Relaxed structures from a DFT study of an ordered monolayer of the sulfonic acid C12H26O3S (R-SO3H → RSO3* + ½ H2, R = dodecyl) on bare Cu(111)

They can include metastable forms, forms that only their symmetry keeps from distorting, and reference structures, such as a clean host or a free molecule. Many lattices were held, and may come from another functional. Learned potentials proposed many of the starting structures, and made any amorphous part.

A slab (24 C, 28 Cu, 50 H, 6 O and 2 S atoms), relaxed in rev-vdW-DF2 with the first 14 atoms held:
110
Lattice="-6.2938 6.5407 0 -3.7763 -2.1802 0 0 0 42" pbc="T T F"
Cu -3.776 -0.727 1
Cu -1.259 -0.727 1
Cu -5.035 1.453 1
Cu -2.518 1.453 1
Cu -8.811 3.634 1
Cu -6.294 3.634 1
Cu -3.776 3.634 1
Cu -2.518 -1.453 3.055
Cu -6.294 0.727 3.055
Cu -3.776 0.727 3.055
Cu -1.259 0.727 3.055
Cu -7.553 2.907 3.055
Cu -5.035 2.907 3.055
Cu -6.294 5.087 3.055
Cu -5.026 0.001 5.126
Cu -2.521 -0.01 5.172
Cu -0.016 0 5.163
Cu -6.306 2.19 5.161
Cu -3.759 2.193 5.16
Cu -5.026 4.342 5.168
Cu -7.538 4.365 5.153
Cu -3.772 -0.725 7.246
Cu -5.008 1.475 7.155
Cu -2.51 1.481 7.188
Cu -8.819 3.632 7.159
Cu -6.285 3.644 7.247
Cu -3.757 3.636 7.307
Cu -7.562 5.786 7.265
O -4.941 -0.514 8.989
O -6.269 3.695 9.227
O -1.741 -0.69 9.262
O -7.098 1.398 9.297
S -1.662 0.62 9.979
S -6.882 2.646 10.101
O -2.905 1.013 10.603
H -4.794 1.858 10.805
O -8.077 3.093 10.796
H -9.584 4.487 10.758
C -4.211 -1.706 11.249
C -5.638 2.322 11.336
H -4.062 -0.675 11.607
H -5.329 3.337 11.64
H -7.366 5.064 11.931
H -2.643 2.669 12.175
C -0.895 -0.474 12.354
C -6.132 1.494 12.52
H -1.858 -0.122 12.768
H -7.037 1.963 12.949
H -8.961 3.48 13.049
H -4.115 1.003 13.154
C -6.151 5.982 13.476
C -5.051 1.387 13.603
H -3.465 -1.732 13.905
H -4.809 2.398 13.986
H -6.754 4.018 14.154
H -1.911 1.651 14.378
C -6.566 5.02 14.588
C -5.46 0.483 14.767
H -7.534 5.345 15.02
H -6.406 0.854 15.209
H -4.562 4.571 15.264
H -3.443 0.037 15.413
C -5.526 4.904 15.7
C -4.397 0.379 15.861
H -9.106 3.727 16.127
H -4.19 1.387 16.27
H -6.129 2.945 16.395
H -1.21 0.609 16.589
C -5.929 3.947 16.821
C -4.783 -0.564 17.001
H -6.89 4.283 17.261
H -1.962 1.955 17.45
H -3.92 3.494 17.484
H -2.763 -1.004 17.647
C -4.879 3.832 17.926
C -3.72 -0.67 18.095
H -4.677 4.836 18.346
H -3.52 0.336 18.513
H -5.484 1.878 18.636
H -6.824 6.094 18.811
C -5.277 2.882 19.055
C -4.105 -1.622 19.228
H -6.233 3.223 19.5
H -1.285 0.893 19.677
H -3.267 2.42 19.706
H -8.384 4.467 19.875
C -4.22 2.769 20.152
C -3.044 -1.729 20.323
H -4.008 3.775 20.56
H -2.835 -0.722 20.731
H -4.835 0.827 20.888
H -6.17 5.049 21.06
C -4.614 1.834 21.294
C -5.95 6.055 21.466
H -5.561 2.188 21.746
H -0.602 -0.133 21.922
H -2.607 1.352 21.925
H -7.717 3.39 22.093
C -3.545 1.72 22.381
C -8.654 3.761 22.55
H -3.314 2.729 22.768
H -8.419 4.77 22.934
H -4.175 -0.211 23.185
H -5.505 4.014 23.363
C -3.946 0.808 23.539
C -5.277 5.034 23.712
H -4.846 1.19 24.051
H -6.176 5.418 24.223
H -3.142 0.732 24.289
H -8.248 2.781 24.461

A slab (24 C, 28 Cu, 50 H, 6 O and 2 S atoms), relaxed in rev-vdW-DF2 with the first 14 atoms held:
110
Lattice="-6.2938 6.5407 0 -3.7763 -2.1802 0 0 0 42" pbc="T T F"
Cu -3.776 -0.727 1
Cu -1.259 -0.727 1
Cu -5.035 1.453 1
Cu -2.518 1.453 1
Cu -8.811 3.634 1
Cu -6.294 3.634 1
Cu -3.776 3.634 1
Cu -2.518 -1.453 3.055
Cu -6.294 0.727 3.055
Cu -3.776 0.727 3.055
Cu -1.259 0.727 3.055
Cu -7.553 2.907 3.055
Cu -5.035 2.907 3.055
Cu -6.294 5.087 3.055
Cu -5.021 -0.022 5.137
Cu -6.29 2.187 5.114
Cu -3.77 2.168 5.131
Cu -3.767 -2.175 5.203
Cu -2.508 -0.005 5.193
Cu -7.55 4.366 5.171
Cu -5.037 4.379 5.151
Cu -5.035 1.45 7.14
Cu -2.522 1.457 7.222
Cu -6.275 3.586 7.194
Cu -3.793 3.623 7.156
Cu -3.752 -0.721 7.293
Cu -8.78 3.62 7.282
Cu -7.537 5.818 7.254
O -6.04 0.483 8.965
O -6.285 3.487 9.22
O -7.466 5.665 9.275
O -3.783 -0.361 9.36
O -8.84 3.361 9.68
S -6.344 4.846 9.809
S -4.901 0.411 9.962
O -4.531 1.713 10.467
H -1.953 0.648 10.992
C -1.713 1.656 11.366
C -6.735 4.67 11.544
H -7.777 4.313 11.553
H -2.653 2.151 11.655
H -6.704 5.702 11.925
H -5.905 2.725 11.953
H -3.54 -1.028 12.171
H -4.753 4.041 12.158
C -5.808 3.754 12.332
C -4.461 -0.506 12.494
H -4.166 0.538 12.698
H -1.577 0.015 13.581
C -1.226 1.044 13.78
C -6.134 3.819 13.825
H -7.21 3.593 13.978
H -2.124 1.605 14.109
H -5.985 4.853 14.192
H -5.484 1.822 14.351
H -4.222 3.057 14.499
H -3.056 -1.674 14.553
C -5.3 2.864 14.678
C -3.971 -1.158 14.907
H -3.658 -0.123 15.141
H -7.312 5.849 15.936
C -0.696 0.338 16.178
C -5.6 2.998 16.171
H -6.684 2.837 16.342
H -1.606 0.857 16.542
H -5.394 4.039 16.488
H -5.048 0.994 16.778
H -3.722 2.166 16.86
H -8.81 4.153 16.927
C -4.807 2.038 17.057
C -3.434 -1.886 17.298
H -3.126 -0.856 17.557
H -6.743 5.085 18.293
C -5.074 2.242 18.548
C -6.446 6.118 18.553
H -6.162 2.146 18.742
H -4.806 3.281 18.826
H -1.078 0.071 18.913
H -4.621 0.231 19.21
H -3.232 1.328 19.227
H -8.27 3.415 19.329
C -4.316 1.268 19.451
C -9.198 3.905 19.686
H -8.907 4.939 19.949
H -6.204 4.327 20.675
C -4.537 1.532 20.94
C -5.927 5.366 20.935
H -5.624 1.502 21.16
H -4.207 2.562 21.177
H -6.866 5.846 21.277
H -4.171 -0.481 21.648
H -2.729 0.546 21.605
H -7.758 2.698 21.753
C -3.81 0.546 21.854
C -8.701 3.173 22.089
H -8.434 4.212 22.355
H -5.685 3.581 23.059
C -3.983 0.857 23.341
C -5.446 4.625 23.328
H -3.611 1.879 23.541
H -5.063 0.874 23.585
H -6.406 5.079 23.635
H -2.184 -0.161 24.033
H -3.653 -1.161 24.103
C -3.266 -0.139 24.25
H -7.28 2.02 24.232
C -4.475 4.644 24.507
H -8.055 3.494 24.847
H -3.389 0.117 25.313
H -4.871 4.077 25.364

A slab (24 C, 28 Cu, 50 H, 6 O and 2 S atoms), relaxed in rev-vdW-DF2 with the first 14 atoms held:
110
Lattice="-6.2938 6.5407 0 -3.7763 -2.1802 0 0 0 42" pbc="T T F"
Cu -3.776 -0.727 1
Cu -1.259 -0.727 1
Cu -5.035 1.453 1
Cu -2.518 1.453 1
Cu -8.811 3.634 1
Cu -6.294 3.634 1
Cu -3.776 3.634 1
Cu -2.518 -1.453 3.055
Cu -6.294 0.727 3.055
Cu -3.776 0.727 3.055
Cu -1.259 0.727 3.055
Cu -7.553 2.907 3.055
Cu -5.035 2.907 3.055
Cu -6.294 5.087 3.055
Cu -2.51 -0.002 5.145
Cu -5.048 0.004 5.164
Cu -6.274 2.173 5.153
Cu -3.779 2.183 5.162
Cu -7.566 4.369 5.163
Cu -5.008 4.368 5.153
Cu -6.296 6.514 5.164
Cu -3.798 -0.746 7.15
Cu -6.266 3.652 7.147
Cu -2.511 1.435 7.226
Cu -3.747 3.681 7.228
Cu -1.277 -0.728 7.294
Cu -5.018 1.462 7.282
Cu -8.814 3.632 7.261
O -3.761 1.348 9.043
O -6.807 1.482 9.189
O -1.54 -0.715 9.3
O -8.82 3.588 9.258
S -3.585 2.528 9.997
S -8.535 4.785 10.114
H -5.183 -0.183 10.677
O -4.794 2.867 10.712
O -3.4 -1.22 10.807
H -6.471 3.981 10.85
C -2.378 1.983 11.189
H -2.652 0.928 11.36
C -7.428 4.157 11.36
H -7.862 3.174 11.617
H -5.922 1.664 12.269
H -6.865 6.026 12.283
C -6.174 0.615 12.486
C -7.296 5.057 12.583
H -3.414 2.776 12.917
H -4.18 -0.045 13.036
H -8.298 5.26 13.004
H -5.438 4.135 13.218
C -5.177 0.046 13.506
C -6.419 4.401 13.655
H -1.702 1.197 13.779
H -6.878 3.445 13.975
H -4.696 1.904 14.51
H -9.496 4.056 14.56
C -5.068 0.896 14.775
C -6.209 5.295 14.877
H -6.076 1.051 15.207
H -7.193 5.591 15.292
H -3.168 0.055 15.386
H -4.404 4.314 15.555
C -4.155 0.278 15.838
C -5.379 4.633 15.976
H -4.57 -0.699 16.153
H -5.882 3.704 16.309
H -3.49 2.119 16.763
H -8.392 4.278 16.855
C -3.952 1.162 17.071
C -8.909 3.355 17.185
H -4.939 1.429 17.498
H -6.105 5.868 17.6
H -2.122 0.205 17.721
H -7.125 2.341 17.872
C -3.095 0.508 18.157
C -8.094 2.683 18.289
H -3.579 -0.43 18.492
H -4.84 3.946 18.626
H -2.338 2.336 19.037
H -7.305 4.501 19.158
C -2.844 1.408 19.367
C -7.833 3.587 19.493
H -3.816 1.731 19.792
H -8.801 3.934 19.907
H -1.045 0.408 20.04
H -6.056 2.565 20.188
C -2.015 0.739 20.465
C -7.026 2.909 20.6
H -2.526 -0.185 20.798
H -7.553 1.994 20.932
H -5.013 0.377 21.348
H -6.245 4.729 21.474
C -1.756 1.636 21.675
C -6.77 3.812 21.806
H -2.724 1.972 22.096
H -7.74 4.156 22.218
H -3.743 -1.548 22.354
H -4.988 2.813 22.507
C -0.939 0.956 22.775
C -5.963 3.14 22.917
H -1.452 0.029 23.091
H -6.479 2.217 23.237
H -3.949 0.596 23.709
H -5.207 4.971 23.836
C -4.476 -0.331 23.992
C -5.734 4.047 24.126
H -5.43 -0.038 24.462
H -6.693 4.344 24.585
H -3.869 -0.843 24.756
H -5.133 3.546 24.902

A slab (12 C, 16 Cu, 25 H, 3 O and 1 S atoms), relaxed in rev-vdW-DF2 with the first 8 atoms held:
57
Lattice="5.035 0 0 2.5175 4.3604 0 0 0 42" pbc="T T F"
Cu 2.518 1.453 1
Cu 5.035 1.453 1
Cu 3.776 3.634 1
Cu 6.294 3.634 1
Cu 1.259 0.727 3.055
Cu 3.776 0.727 3.055
Cu 2.518 2.907 3.055
Cu 5.035 2.907 3.055
Cu 1.264 2.182 5.113
Cu 3.784 2.191 5.13
Cu 5.03 4.348 5.142
Cu 7.549 4.359 5.162
Cu 2.555 1.44 7.142
Cu 5.053 1.454 7.175
Cu 6.291 3.63 7.228
Cu 3.748 3.656 7.246
O 5.747 2.34 9.024
O 3.72 3.685 9.348
S 4.524 2.557 9.892
O 3.77 1.326 10.083
H 5.702 4.028 11.255
H 1.836 1.79 11.434
C 5.158 3.096 11.47
C 6.045 2.041 12.123
H 4.262 3.33 12.073
H 5.466 1.112 12.28
H 2.102 3.498 13.297
H 3.345 1.312 13.448
C 1.564 2.542 13.459
C 2.506 1.545 14.133
H 5.765 2.782 14.147
H 1.973 0.587 14.293
H 3.582 3.008 15.313
H 4.853 0.834 15.465
C 3.057 2.044 15.469
C 4.009 1.058 16.146
H 2.216 2.27 16.153
H 3.486 0.093 16.302
H 5.075 2.524 17.33
H 1.317 0.354 17.488
C 4.553 1.558 17.484
C 0.468 0.574 18.165
H 3.708 1.781 18.164
H 2.465 3.967 18.314
H 1.524 2.038 19.358
C 1.001 1.073 19.507
H 5.32 4.231 19.531
C 1.944 0.089 20.197
H 5.185 1.296 20.179
H 3.941 3.482 20.339
H 2.986 1.55 21.401
C 2.464 0.585 21.547
H 6.786 3.722 21.593
H 1.605 0.805 22.208
C 5.917 3.951 22.231
H 5.4 2.999 22.437
H 6.296 4.341 23.189

A slab (12 C, 16 Cu, 25 H, 3 O and 1 S atoms), relaxed in rev-vdW-DF2 with the first 8 atoms held:
57
Lattice="-2.5175 4.3604 0 -3.7763 -2.1802 0 0 0 42" pbc="T T F"
Cu -3.776 -0.727 1
Cu -1.259 -0.727 1
Cu -5.035 1.453 1
Cu -2.518 1.453 1
Cu -2.517 -1.454 3.055
Cu -3.776 0.727 3.055
Cu -1.259 0.727 3.055
Cu -2.517 2.907 3.055
Cu -5.014 0.028 5.138
Cu -2.49 0.01 5.121
Cu -6.275 2.176 5.169
Cu -3.774 2.201 5.16
Cu -3.747 -0.698 7.153
Cu -2.487 1.479 7.15
Cu -1.239 -0.68 7.254
Cu -5.003 1.455 7.288
O -1.51 -0.547 9.229
O -4.665 1.432 9.274
S -4.478 2.676 10.109
H -2.341 1.839 10.59
O -3.125 -1.331 10.896
C -3.124 2.304 11.213
H -2.766 3.289 11.55
H -4.017 0.489 11.966
C -3.562 1.407 12.366
H -1.571 0.593 12.6
H -4.322 1.93 12.972
C -2.364 1.027 13.239
H -1.927 1.937 13.693
H -3.161 -0.874 13.869
C -2.73 0.03 14.337
H -3.251 3.591 14.57
H -3.53 0.455 14.974
C -1.541 -0.364 15.212
H -1.118 0.54 15.69
H -4.831 2.067 15.808
C -4.41 2.971 16.288
H -2.411 2.178 16.524
H -2.701 -0.986 16.928
C -3.223 2.577 17.164
H -2.806 3.481 17.648
H -3.98 0.638 17.751
C -3.575 1.547 18.235
H -1.571 0.776 18.499
H -4.396 1.942 18.865
C -2.395 1.166 19.128
H -1.996 2.077 19.614
H -3.128 -0.783 19.714
C -2.746 0.135 20.199
H -3.256 3.757 20.491
H -3.582 0.519 20.816
C -1.571 -0.218 21.11
H -1.192 0.705 21.584
H -4.829 2.189 21.749
C -4.439 3.121 22.191
H -3.559 2.861 22.802
H -2.698 -0.847 22.87

A slab (12 C, 16 Cu, 25 H, 3 O and 1 S atoms), relaxed in rev-vdW-DF2 with the first 8 atoms held:
57
Lattice="-2.5175 4.3604 0 -3.7763 -2.1802 0 0 0 42" pbc="T T F"
Cu -3.776 -0.727 1
Cu -1.259 -0.727 1
Cu -5.035 1.453 1
Cu -2.518 1.453 1
Cu -2.517 -1.454 3.055
Cu -3.776 0.727 3.055
Cu -1.259 0.727 3.055
Cu -2.517 2.907 3.055
Cu -5.028 0.018 5.142
Cu -2.487 0.018 5.137
Cu -6.278 2.178 5.145
Cu -3.761 2.191 5.172
Cu -3.747 -0.709 7.133
Cu -1.242 -0.685 7.245
Cu -5.029 1.46 7.222
Cu -2.474 1.452 7.231
O -4.963 1.477 9.307
O -2.532 1.462 9.337
O -3.791 3.608 9.395
S -3.749 2.182 9.757
H -4.205 -0.019 11.453
C -3.795 2.102 11.54
H -4.784 2.508 11.806
H -2.545 0.392 11.914
H -3.018 2.797 11.904
C -3.6 0.681 12.062
C -3.998 0.573 13.537
H -0.452 0.603 13.512
H -5.072 0.822 13.642
H -2.658 -1.024 14.116
C -3.743 -0.805 14.144
H -3.454 1.337 14.129
C -4.252 -0.936 15.58
H -1.566 1.436 15.599
H -3.138 3.446 15.572
H -3.795 -0.141 16.204
H -5.392 1.885 16.227
C -2.708 4.243 16.212
C -0.75 -0.257 17.629
H -1.845 -0.098 17.609
H -3.362 1.941 17.634
H -0.338 0.552 18.266
H -1.869 2.599 18.314
C -2.965 2.752 18.277
H -4.644 2.753 19.643
H -3.626 0.447 19.707
C -3.547 2.609 19.684
C -3.237 1.266 20.344
H -3.16 3.427 20.323
H -2.141 1.122 20.386
H -4.916 1.279 21.704
H -3.902 -1.05 21.781
C -3.822 1.129 21.751
C -3.516 -0.22 22.398
H -3.431 1.943 22.388
H -2.43 -0.369 22.508
H -3.972 -0.308 23.397

A slab (12 C, 20 Cu, 25 H, 3 O and 1 S atoms), relaxed in rev-vdW-DF2 with the first 10 atoms held:
61
Lattice="-5.035 4.3604 0 -3.7763 -2.1802 0 0 0 42" pbc="T T F"
Cu -3.776 -0.727 1
Cu -1.259 -0.727 1
Cu -7.552 1.453 1
Cu -5.035 1.453 1
Cu -2.518 1.453 1
Cu -2.518 -1.453 3.055
Cu -6.294 0.727 3.055
Cu -3.776 0.727 3.055
Cu -1.259 0.727 3.055
Cu -5.035 2.907 3.055
Cu -5.035 -0.013 5.129
Cu -2.517 -0.023 5.116
Cu -5.024 4.327 5.142
Cu -6.297 2.135 5.17
Cu -3.795 2.165 5.183
Cu -3.763 -0.758 7.178
Cu -2.495 1.396 7.173
Cu -6.304 3.621 7.18
Cu -7.572 1.432 7.291
Cu -5.021 1.407 7.271
O -5.149 0.938 9.227
O -7.523 1.578 9.295
S -6.29 1.372 10.126
H -3.12 1.321 10.492
O -5.977 2.514 10.956
C -2.798 2.129 11.168
H -4.513 -0.687 11.282
H -3.658 2.412 11.798
C -5.336 -0.432 11.975
H -2.228 -0.284 12.261
H -5.003 0.429 12.582
C -1.839 0.544 12.878
H -8.597 2.069 12.866
C -0.587 0.062 13.61
H -2.628 0.799 13.611
H -6.192 2.347 13.717
H -3.99 -1.321 14.282
H -3.77 2.542 14.443
C -5.85 3.139 14.409
H -6.676 3.291 15.131
H -5.106 0.558 15.207
C -4.607 2.663 15.159
C -4.818 1.355 15.921
H -4.278 3.45 15.865
H -2.727 0.806 16.042
H -5.682 1.466 16.605
H -4.08 -1.204 16.74
C -3.596 0.903 16.721
H -3.32 1.694 17.446
C -3.807 -0.414 17.467
H -1.718 -0.964 17.596
H -4.677 -0.318 18.143
C -2.589 -0.867 18.272
H -4.367 3.579 18.279
H -2.318 -0.079 19.001
C -7.843 2.172 19.009
H -5.748 1.562 19.12
H -3.664 -2.08 19.699
C -6.617 1.691 19.787
H -6.808 0.724 20.28
H -6.33 2.415 20.566

A slab (12 C, 20 Cu, 25 H, 3 O and 1 S atoms), relaxed in rev-vdW-DF2 with the first 10 atoms held:
61
Lattice="-5.035 4.3604 0 -3.7763 -2.1802 0 0 0 42" pbc="T T F"
Cu -3.776 -0.727 1
Cu -1.259 -0.727 1
Cu -7.552 1.453 1
Cu -5.035 1.453 1
Cu -2.518 1.453 1
Cu -2.518 -1.453 3.055
Cu -6.294 0.727 3.055
Cu -3.776 0.727 3.055
Cu -1.259 0.727 3.055
Cu -5.035 2.907 3.055
Cu -5.031 -0.007 5.126
Cu -2.506 -0.033 5.13
Cu -3.78 2.163 5.129
Cu -6.306 2.155 5.191
Cu -5.04 4.315 5.162
Cu -3.785 -0.752 7.172
Cu -4.998 1.394 7.225
Cu -2.482 1.423 7.155
Cu -1.299 -0.739 7.279
Cu -7.547 1.42 7.256
O -4.156 2.556 9.051
O -6.476 3.308 9.306
S -5.223 3 10.058
H -5.84 0.755 10.349
O -4.783 4.074 10.918
C -5.494 1.537 11.046
H -3.444 0.847 11.103
H -6.335 1.803 11.707
C -4.242 1.124 11.815
H -4.927 -0.901 12.129
H -3.875 1.977 12.413
H -2.479 -0.726 12.742
C -4.531 -0.067 12.733
C -3.285 -0.544 13.478
H -5.32 0.206 13.461
H -5.125 3.925 13.605
H -2.916 0.261 14.143
C -3.519 -1.818 14.289
H -6.475 1.943 14.326
H -4.343 -1.654 15.011
C -7.312 2.065 15.041
H -4.039 2.142 15.083
H -6.983 2.851 15.747
C -3.75 2.936 15.8
H -5.436 0.204 15.919
H -4.614 3.046 16.483
C -6.305 0.3 16.598
H -3.011 0.372 16.61
H -6.028 1.087 17.326
C -2.743 1.161 17.339
H -4.429 -1.566 17.48
H -3.616 1.255 18.011
H -7.083 2.974 18.147
C -1.529 0.708 18.151
H -5.039 -0.686 18.884
C -1.752 -0.616 18.882
H -4.692 3.135 19.001
H -2.612 -0.511 19.568
C -5.565 3.26 19.663
H -5.758 2.291 20.151
H -5.282 3.981 20.448

A slab (12 C, 20 Cu, 25 H, 3 O and 1 S atoms), relaxed in rev-vdW-DF2 with the first 10 atoms held:
61
Lattice="-5.035 4.3604 0 -3.7763 -2.1802 0 0 0 42" pbc="T T F"
Cu -3.776 -0.727 1
Cu -1.259 -0.727 1
Cu -7.552 1.453 1
Cu -5.035 1.453 1
Cu -2.518 1.453 1
Cu -2.518 -1.453 3.055
Cu -6.294 0.727 3.055
Cu -3.776 0.727 3.055
Cu -1.259 0.727 3.055
Cu -5.035 2.907 3.055
Cu -2.525 -0.018 5.119
Cu -5.02 4.325 5.131
Cu -5.052 -0.018 5.153
Cu -6.294 2.142 5.169
Cu -3.79 2.162 5.169
Cu -3.789 -0.773 7.166
Cu -1.265 -0.731 7.174
Cu -2.518 1.395 7.22
Cu -5.051 1.424 7.26
Cu -7.562 1.467 7.278
O -3.993 1.224 9.069
O -7.241 1.428 9.305
S -3.834 2.375 10.065
H -5.362 -0.409 10.362
O -4.982 2.549 10.926
H -2.896 -0.238 11.125
C -2.435 1.876 11.058
H -6.013 0.56 11.712
C -2.718 0.592 11.834
H -0.627 0.15 12.138
H -3.637 0.718 12.435
C -1.544 0.228 12.746
H -7.052 2.486 12.737
H -1.375 1.041 13.479
C -6.799 3.266 13.48
H -4.72 2.714 13.597
H -2.643 -1.011 14.147
H -6.119 0.719 14.31
C -5.581 2.815 14.284
C -5.799 1.499 15.029
H -5.3 3.603 15.01
H -3.732 0.861 15.071
H -6.644 1.61 15.736
C -4.563 1.015 15.787
H -1.37 1.113 15.902
H -4.219 1.814 16.472
H -2.728 -0.911 16.607
C -4.793 -0.269 16.583
C -3.551 -0.752 17.331
H -5.616 -0.11 17.307
H -5.38 3.704 17.451
H -3.199 0.046 18.012
C -3.774 -2.036 18.131
H -6.733 1.736 18.147
H -0.819 0.302 18.857
C -7.558 1.853 18.873
H -4.292 1.912 18.964
H -7.231 2.645 19.571
C -3.975 2.725 19.639
H -3.043 2.407 20.133
H -4.751 2.827 20.416
